Relaxed structures from a DFT study of AlHI2 adsorbed on Al-terminated γ-TiAl(110)

They can include metastable forms and reference structures, such as a clean host or a free molecule. Learned potentials proposed many of the starting structures, and made any amorphous part.

A slab (Al49HI2Ti36), relaxed in rev-vdW-DF2 with the first 48 atoms held:
88
Lattice="12.1905 0 0 -4.0635 11.2331 0 0 0 25" pbc="T T F"
Al 0 1.404 6
Al 4.064 1.404 6
Al 8.127 1.404 6
Al 0 4.212 6
Al 4.064 4.212 6
Al 8.127 4.212 6
Al 0 7.021 6
Al 4.064 7.021 6
Al 8.127 7.021 6
Al 0 9.829 6
Al 4.064 9.829 6
Al 8.127 9.829 6
Ti 2.032 0 7.404
Ti 6.095 0 7.404
Ti 10.159 0 7.404
Ti 2.032 2.808 7.404
Ti 6.095 2.808 7.404
Ti 10.159 2.808 7.404
Ti -2.032 5.617 7.404
Ti 2.032 5.617 7.404
Ti 6.095 5.617 7.404
Ti -2.032 8.425 7.404
Ti 2.032 8.425 7.404
Ti 6.095 8.425 7.404
Al 0 1.404 8.808
Al 4.064 1.404 8.808
Al 8.127 1.404 8.808
Al 0 4.212 8.808
Al 4.064 4.212 8.808
Al 8.127 4.212 8.808
Al 0 7.021 8.808
Al 4.064 7.021 8.808
Al 8.127 7.021 8.808
Al 0 9.829 8.808
Al 4.064 9.829 8.808
Al 8.127 9.829 8.808
Ti 2.032 0 10.212
Ti 6.095 0 10.212
Ti 10.159 0 10.212
Ti 2.032 2.808 10.212
Ti 6.095 2.808 10.212
Ti 10.159 2.808 10.212
Ti -2.032 5.617 10.212
Ti 2.032 5.617 10.212
Ti 6.095 5.617 10.212
Ti -2.032 8.425 10.212
Ti 2.032 8.425 10.212
Ti 6.095 8.425 10.212
Al 0.001 1.408 11.641
Al 8.124 1.397 11.637
Al -0.001 4.207 11.636
Al 4.067 4.21 11.634
Al 8.126 4.212 11.63
Al -0.002 7.016 11.625
Al 4.065 7.022 11.635
Al 8.128 7.023 11.635
Al 0.004 9.838 11.641
Al 4.059 9.829 11.637
Al 8.129 9.829 11.637
Al 4.069 1.402 11.651
Ti 6.122 2.794 13.048
Ti -2.03 5.617 13.038
Ti 2.024 5.619 13.036
Ti 6.101 5.611 13.04
Ti 2.027 8.424 13.029
Ti 2.023 0.005 13.062
Ti 6.097 0.001 13.108
Ti 10.164 0.001 13.051
Ti 2.041 2.808 13.07
Ti 10.134 2.803 13.058
Ti -2.018 8.43 13.052
Ti 6.098 8.427 13.053
Al -0.003 7.007 14.346
Al -0.01 1.409 14.382
Al -0.006 4.207 14.361
Al 4.07 4.23 14.353
Al 8.129 4.224 14.36
Al 4.06 7.024 14.361
Al 8.133 7.024 14.358
Al 4.074 9.818 14.362
Al 8.135 9.83 14.375
Al 8.191 1.408 14.489
Al 3.949 1.457 14.516
Al -0.055 9.806 14.459
Al 5.897 0.26 15.764
H 4.558 1.357 16.162
I 0.607 9.617 17.28
I 7.759 1.289 17.371

A slab (Al49HI2Ti36), relaxed in rev-vdW-DF2 with the first 48 atoms held:
88
Lattice="12.1905 0 0 -4.0635 11.2331 0 0 0 25" pbc="T T F"
Al 0 1.404 6
Al 4.064 1.404 6
Al 8.127 1.404 6
Al 0 4.212 6
Al 4.064 4.212 6
Al 8.127 4.212 6
Al 0 7.021 6
Al 4.064 7.021 6
Al 8.127 7.021 6
Al 0 9.829 6
Al 4.064 9.829 6
Al 8.127 9.829 6
Ti 2.032 0 7.404
Ti 6.095 0 7.404
Ti 10.159 0 7.404
Ti 2.032 2.808 7.404
Ti 6.095 2.808 7.404
Ti 10.159 2.808 7.404
Ti -2.032 5.617 7.404
Ti 2.032 5.617 7.404
Ti 6.095 5.617 7.404
Ti -2.032 8.425 7.404
Ti 2.032 8.425 7.404
Ti 6.095 8.425 7.404
Al 0 1.404 8.808
Al 4.064 1.404 8.808
Al 8.127 1.404 8.808
Al 0 4.212 8.808
Al 4.064 4.212 8.808
Al 8.127 4.212 8.808
Al 0 7.021 8.808
Al 4.064 7.021 8.808
Al 8.127 7.021 8.808
Al 0 9.829 8.808
Al 4.064 9.829 8.808
Al 8.127 9.829 8.808
Ti 2.032 0 10.212
Ti 6.095 0 10.212
Ti 10.159 0 10.212
Ti 2.032 2.808 10.212
Ti 6.095 2.808 10.212
Ti 10.159 2.808 10.212
Ti -2.032 5.617 10.212
Ti 2.032 5.617 10.212
Ti 6.095 5.617 10.212
Ti -2.032 8.425 10.212
Ti 2.032 8.425 10.212
Ti 6.095 8.425 10.212
Al 0.003 1.407 11.639
Al 4.055 1.381 11.631
Al 8.133 1.431 11.634
Al -0.003 4.229 11.647
Al 4.059 4.19 11.608
Al 4.064 7.023 11.597
Al -0.012 9.81 11.647
Al 8.134 9.816 11.644
Al 4.068 9.863 11.605
Al 8.136 4.231 11.651
Al -0.003 7.017 11.666
Al 8.129 7.014 11.665
Ti 6.112 0.012 13.036
Ti 10.155 0.036 13.032
Ti 2.05 2.778 13.033
Ti 6.061 2.799 13.035
Ti 10.176 2.857 13.047
Ti 2.1 5.604 13.006
Ti 6.021 5.6 13.009
Ti 2.117 8.458 13.003
Ti 6.023 8.457 12.994
Ti -2.044 11.184 13.064
Ti -2.046 8.37 13.186
Ti -2.025 5.657 13.344
Al 8.027 4.207 14.346
Al -0.004 1.409 14.368
Al 4.063 1.369 14.366
Al 8.132 1.44 14.358
Al 0.112 4.203 14.352
Al 4.054 4.193 14.36
Al 4.065 7.03 14.364
Al 0.047 9.815 14.351
Al 8.069 9.824 14.356
Al 4.075 9.868 14.361
Al 0.328 7.064 14.453
Al 7.794 7.061 14.456
H 10.148 5.303 15.17
Al -2.034 7.037 15.655
I 0.029 7.022 17.357
I 8.087 7.001 17.354
